Relaxed crystal structures

Zr2Al2SiTe (Cmcm), relaxed in r2SCAN+rVV10:
{"group": "Cmcm", "cell": {"a": 3.884, "b": 32.046, "c": 3.819}, "sites": [["Zr", "4c", 0, 0.0401, 0.25], ["Zr", "4c", 0, 0.3181, 0.25], ["Al", "4c", 0, 0.6111, 0.25], ["Al", "4c", 0, 0.8891, 0.25], ["Si", "4c", 0, 0.4705, 0.25], ["Te", "4c", 0, 0.2136, 0.25]]}

KZr6AlSi9Te2 (P-4m2), relaxed in r2SCAN+rVV10:
{"group": "P-4m2", "cell": {"a": 3.703, "c": 26.691}, "sites": [["K", "1c", 0.5, 0.5, 0.5], ["Al", "1a", 0, 0, 0], ["Si", "1b", 0.5, 0.5, 0], ["Zr", "2g", 0, 0.5, 0.0826], ["Si", "2g", 0, 0.5, 0.8941], ["Si", "2f", 0.5, 0.5, 0.1654], ["Zr", "2e", 0, 0, 0.1949], ["Si", "2g", 0, 0.5, 0.2752], ["Si", "2g", 0, 0.5, 0.7247], ["Zr", "2f", 0.5, 0.5, 0.3526], ["Te", "2e", 0, 0, 0.4079]]}

CsZr6GaSi9Te2 (P-4m2), relaxed in r2SCAN+rVV10:
{"group": "P-4m2", "cell": {"a": 3.703, "c": 27.352}, "sites": [["Cs", "1c", 0.5, 0.5, 0.5], ["Ga", "1a", 0, 0, 0], ["Si", "1b", 0.5, 0.5, 0], ["Zr", "2g", 0, 0.5, 0.0803], ["Si", "2g", 0, 0.5, 0.8955], ["Si", "2f", 0.5, 0.5, 0.162], ["Zr", "2e", 0, 0, 0.1907], ["Si", "2g", 0, 0.5, 0.2691], ["Si", "2g", 0, 0.5, 0.7308], ["Zr", "2f", 0.5, 0.5, 0.3447], ["Te", "2e", 0, 0, 0.3981]]}

CsZr2Ti4GaSi9Te2 (P-4m2), relaxed in r2SCAN+rVV10:
{"group": "P-4m2", "cell": {"a": 3.607, "c": 26.309}, "sites": [["Cs", "1c", 0.5, 0.5, 0.5], ["Ga", "1a", 0, 0, 0], ["Si", "1b", 0.5, 0.5, 0], ["Ti", "2g", 0, 0.5, 0.078], ["Si", "2g", 0, 0.5, 0.903], ["Si", "2f", 0.5, 0.5, 0.1575], ["Ti", "2e", 0, 0, 0.1809], ["Si", "2g", 0, 0.5, 0.256], ["Si", "2g", 0, 0.5, 0.7437], ["Zr", "2f", 0.5, 0.5, 0.3359], ["Te", "2e", 0, 0, 0.3935]]}

CsHf8GaSi5Te2 (Amm2), relaxed in r2SCAN+rVV10:
{"group": "Amm2", "cell": {"a": 3.693, "b": 3.762, "c": 49.479}, "sites": [["Cs", "2b", 0.5, 0, 0.2501], ["Ga", "2a", 0, 0, 0.0159], ["Si", "2a", 0, 0, 0.4843], ["Si", "2b", 0.5, 0, 0.5839], ["Si", "2b", 0.5, 0, 0.1143], ["Si", "2b", 0.5, 0, 0.916], ["Si", "2b", 0.5, 0, 0.3859], ["Hf", "2b", 0.5, 0, 0.5296], ["Hf", "2b", 0.5, 0, 0.9701], ["Hf", "2a", 0, 0, 0.0711], ["Hf", "2a", 0, 0, 0.6293], ["Hf", "2b", 0.5, 0, 0.1669], ["Hf", "2a", 0, 0, 0.4294], ["Hf", "2a", 0, 0, 0.871], ["Hf", "2b", 0.5, 0, 0.3334], ["Te", "2a", 0, 0, 0.6939], ["Te", "2a", 0, 0, 0.8064]]}

CsHf6GaSi9Te2 (P-4m2), relaxed in r2SCAN+rVV10:
{"group": "P-4m2", "cell": {"a": 3.673, "c": 27.023}, "sites": [["Cs", "1c", 0.5, 0.5, 0.5], ["Ga", "1a", 0, 0, 0], ["Si", "1b", 0.5, 0.5, 0], ["Hf", "2g", 0, 0.5, 0.0799], ["Si", "2g", 0, 0.5, 0.8968], ["Si", "2f", 0.5, 0.5, 0.1618], ["Hf", "2e", 0, 0, 0.1895], ["Si", "2g", 0, 0.5, 0.2674], ["Si", "2g", 0, 0.5, 0.7325], ["Hf", "2f", 0.5, 0.5, 0.3424], ["Te", "2e", 0, 0, 0.3963]]}

CsHf2Ti4GaSi9Te2 (P-4m2), relaxed in r2SCAN+rVV10:
{"group": "P-4m2", "cell": {"a": 3.6, "c": 26.218}, "sites": [["Cs", "1c", 0.5, 0.5, 0.5], ["Ga", "1a", 0, 0, 0], ["Si", "1b", 0.5, 0.5, 0], ["Ti", "2g", 0, 0.5, 0.0783], ["Si", "2g", 0, 0.5, 0.9027], ["Si", "2f", 0.5, 0.5, 0.1581], ["Ti", "2e", 0, 0, 0.1819], ["Si", "2g", 0, 0.5, 0.2571], ["Si", "2g", 0, 0.5, 0.7426], ["Hf", "2f", 0.5, 0.5, 0.3356], ["Te", "2e", 0, 0, 0.3927]]}

CsHf2Ti4GaSi9Te2 (P-4m2), relaxed in r2SCAN:
{"group": "P-4m2", "cell": {"a": 3.607, "c": 26.388}, "sites": [["Cs", "1c", 0.5, 0.5, 0.5], ["Ga", "1a", 0, 0, 0], ["Si", "1b", 0.5, 0.5, 0], ["Ti", "2g", 0, 0.5, 0.078], ["Si", "2g", 0, 0.5, 0.9028], ["Si", "2f", 0.5, 0.5, 0.1575], ["Ti", "2e", 0, 0, 0.1815], ["Si", "2g", 0, 0.5, 0.2565], ["Si", "2g", 0, 0.5, 0.7433], ["Hf", "2f", 0.5, 0.5, 0.3345], ["Te", "2e", 0, 0, 0.3916]]}

CsHf2Ti4GaSi9Te2 (Pmm2), relaxed in r2SCAN+rVV10:
{"group": "Pmm2", "cell": {"a": 3.604, "b": 3.594, "c": 26.215}, "sites": [["Cs", "1d", 0.5, 0.5, 0.5006], ["Si", "1a", 0, 0, -0.0006], ["Si", "1d", 0.5, 0.5, -0.0008], ["Ti", "1b", 0, 0.5, 0.0739], ["Si", "1c", 0.5, 0, 0.0984], ["Si", "1d", 0.5, 0.5, 0.1597], ["Ti", "1a", 0, 0, 0.1773], ["Ga", "1b", 0, 0.5, 0.257], ["Si", "1c", 0.5, 0, 0.2563], ["Hf", "1d", 0.5, 0.5, 0.3372], ["Te", "1a", 0, 0, 0.3934], ["Ti", "1c", 0.5, 0, 0.9235], ["Si", "1b", 0, 0.5, 0.902], ["Si", "1d", 0.5, 0.5, 0.8417], ["Ti", "1a", 0, 0, 0.8197], ["Si", "1b", 0, 0.5, 0.7437], ["Si", "1c", 0.5, 0, 0.7439], ["Hf", "1d", 0.5, 0.5, 0.6658], ["Te", "1a", 0, 0, 0.6086]]}

CsZr6GaSi9Te2 (Pmm2), relaxed in r2SCAN+rVV10:
{"group": "Pmm2", "cell": {"a": 3.702, "b": 3.698, "c": 27.437}, "sites": [["Cs", "1d", 0.5, 0.5, 0.4998], ["Si", "1a", 0, 0, -0.0006], ["Si", "1d", 0.5, 0.5, -0.0008], ["Zr", "1b", 0, 0.5, 0.0767], ["Si", "1c", 0.5, 0, 0.1062], ["Si", "1d", 0.5, 0.5, 0.1636], ["Zr", "1a", 0, 0, 0.1871], ["Ga", "1b", 0, 0.5, 0.2689], ["Si", "1c", 0.5, 0, 0.2679], ["Zr", "1d", 0.5, 0.5, 0.3459], ["Te", "1a", 0, 0, 0.3982], ["Zr", "1c", 0.5, 0, 0.9213], ["Si", "1b", 0, 0.5, 0.8927], ["Si", "1d", 0.5, 0.5, 0.8366], ["Zr", "1a", 0, 0, 0.8084], ["Si", "1b", 0, 0.5, 0.7303], ["Si", "1c", 0.5, 0, 0.7301], ["Zr", "1d", 0.5, 0.5, 0.6551], ["Te", "1a", 0, 0, 0.6019]]}

CsHf2Ti4GaSi9Te2 (Imm2), relaxed in r2SCAN+rVV10:
{"group": "Imm2", "cell": {"a": 3.594, "b": 3.605, "c": 52.417}, "sites": [["Cs", "2a", 0, 0, 0.7501], ["Ga", "2a", 0, 0, 0.0002], ["Si", "2a", 0, 0, 0.4998], ["Ti", "2b", 0, 0.5, 0.0392], ["Si", "2b", 0, 0.5, 0.5487], ["Si", "2a", 0, 0, 0.5791], ["Ti", "2a", 0, 0, 0.0909], ["Si", "2b", 0, 0.5, 0.1286], ["Si", "2b", 0, 0.5, 0.6287], ["Hf", "2a", 0, 0, 0.6678], ["Te", "2a", 0, 0, 0.1964], ["Ti", "2b", 0, 0.5, 0.4609], ["Si", "2b", 0, 0.5, 0.9514], ["Si", "2a", 0, 0, 0.921], ["Ti", "2a", 0, 0, 0.4094], ["Si", "2b", 0, 0.5, 0.8714], ["Si", "2b", 0, 0.5, 0.3716], ["Hf", "2a", 0, 0, 0.8324], ["Te", "2a", 0, 0, 0.3038]]}

CsHfZrTi4GaSi9Te2 (Pmm2), relaxed in r2SCAN+rVV10:
{"group": "Pmm2", "cell": {"a": 3.602, "b": 3.601, "c": 26.289}, "sites": [["Cs", "1d", 0.5, 0.5, 0.4994], ["Ga", "1a", 0, 0, 0], ["Si", "1d", 0.5, 0.5, 0], ["Ti", "1b", 0, 0.5, 0.0781], ["Si", "1c", 0.5, 0, 0.0971], ["Si", "1d", 0.5, 0.5, 0.1577], ["Ti", "1a", 0, 0, 0.1815], ["Si", "1b", 0, 0.5, 0.2567], ["Si", "1c", 0.5, 0, 0.2568], ["Hf", "1d", 0.5, 0.5, 0.3349], ["Te", "1a", 0, 0, 0.3918], ["Ti", "1c", 0.5, 0, 0.922], ["Si", "1b", 0, 0.5, 0.9028], ["Si", "1d", 0.5, 0.5, 0.8422], ["Ti", "1a", 0, 0, 0.8187], ["Si", "1b", 0, 0.5, 0.7432], ["Si", "1c", 0.5, 0, 0.7435], ["Zr", "1d", 0.5, 0.5, 0.6636], ["Te", "1a", 0, 0, 0.6057]]}

CsTi6GaSi9Te2 (P-4m2), relaxed in r2SCAN+rVV10:
{"group": "P-4m2", "cell": {"a": 3.572, "c": 25.83}, "sites": [["Cs", "1c", 0.5, 0.5, 0.5], ["Ga", "1a", 0, 0, 0], ["Si", "1b", 0.5, 0.5, 0], ["Ti", "2g", 0, 0.5, 0.0796], ["Si", "2g", 0, 0.5, 0.9006], ["Si", "2f", 0.5, 0.5, 0.1612], ["Ti", "2e", 0, 0, 0.1852], ["Si", "2g", 0, 0.5, 0.2622], ["Si", "2g", 0, 0.5, 0.7376], ["Ti", "2f", 0.5, 0.5, 0.3373], ["Te", "2e", 0, 0, 0.3901]]}

CsHfZrTi4GaSi9Te2 (Pmmm), relaxed in r2SCAN+rVV10:
{"group": "Pmmm", "cell": {"a": 3.601, "b": 3.603, "c": 52.561}, "sites": [["Cs", "1f", 0.5, 0.5, 0], ["Cs", "1h", 0.5, 0.5, 0.5], ["Te", "2q", 0, 0, 0.0534], ["Zr", "2t", 0.5, 0.5, 0.0823], ["Si", "2r", 0, 0.5, 0.1222], ["Si", "2s", 0.5, 0, 0.1222], ["Ti", "2q", 0, 0, 0.1599], ["Si", "2t", 0.5, 0.5, 0.1716], ["Si", "2r", 0, 0.5, 0.2018], ["Ti", "2s", 0.5, 0, 0.2115], ["Ga", "2q", 0, 0, 0.2505], ["Si", "2t", 0.5, 0.5, 0.2505], ["Ti", "2r", 0, 0.5, 0.2896], ["Si", "2s", 0.5, 0, 0.2991], ["Si", "2t", 0.5, 0.5, 0.3294], ["Ti", "2q", 0, 0, 0.3413], ["Si", "2r", 0, 0.5, 0.3788], ["Si", "2s", 0.5, 0, 0.379], ["Hf", "2t", 0.5, 0.5, 0.418], ["Te", "2q", 0, 0, 0.4464]]}

CsHfZrTi4GaSi9Te2 (Pm), relaxed in r2SCAN+rVV10:
{"group": "Pm", "cell": {"a": 7.207, "b": 3.601, "c": 26.265, "beta": 90}, "sites": [["Cs", "1b", 0.25, 0.5, 0.4994], ["Cs", "1b", 0.7501, 0.5, 0.4994], ["Ga", "1a", 0.9983, 0, 0], ["Ga", "1b", 0.2522, 0.5, -0.0001], ["Si", "1a", 0.5025, 0, -0.0001], ["Si", "1b", 0.7466, 0.5, 0.0002], ["Ti", "1b", -0.0048, 0.5, 0.0792], ["Ti", "1b", 0.5045, 0.5, 0.0774], ["Si", "1a", 0.2487, 0, 0.096], ["Si", "1a", 0.7509, 0, 0.0982], ["Si", "1b", 0.2499, 0.5, 0.1571], ["Si", "1b", 0.7498, 0.5, 0.1583], ["Ti", "1a", 0.0006, 0, 0.1814], ["Ti", "1a", 0.499, 0, 0.1812], ["Si", "1b", 0, 0.5, 0.2566], ["Si", "1b", 0.4996, 0.5, 0.2566], ["Si", "1a", 0.2499, 0, 0.2569], ["Si", "1a", 0.7496, 0, 0.2568], ["Hf", "1b", 0.2498, 0.5, 0.3349], ["Hf", "1b", 0.7497, 0.5, 0.3349], ["Te", "1a", -0.0003, 0, 0.3917], ["Te", "1a", 0.4998, 0, 0.3918], ["Ti", "1a", 0.2546, 0, 0.9209], ["Ti", "1a", 0.7459, 0, 0.9229], ["Si", "1b", 0.0005, 0.5, 0.9038], ["Si", "1b", 0.5, 0.5, 0.9017], ["Si", "1b", 0.2489, 0.5, 0.8422], ["Si", "1b", 0.7514, 0.5, 0.8421], ["Ti", "1a", -0.0005, 0, 0.819], ["Ti", "1a", 0.5006, 0, 0.8188], ["Si", "1b", 0, 0.5, 0.7433], ["Si", "1b", 0.5002, 0.5, 0.7432], ["Si", "1a", 0.2501, 0, 0.7435], ["Si", "1a", 0.75, 0, 0.7435], ["Zr", "1b", 0.2501, 0.5, 0.6636], ["Zr", "1b", 0.7502, 0.5, 0.6635], ["Te", "1a", 0.0002, 0, 0.6057], ["Te", "1a", 0.5001, 0, 0.6057]]}
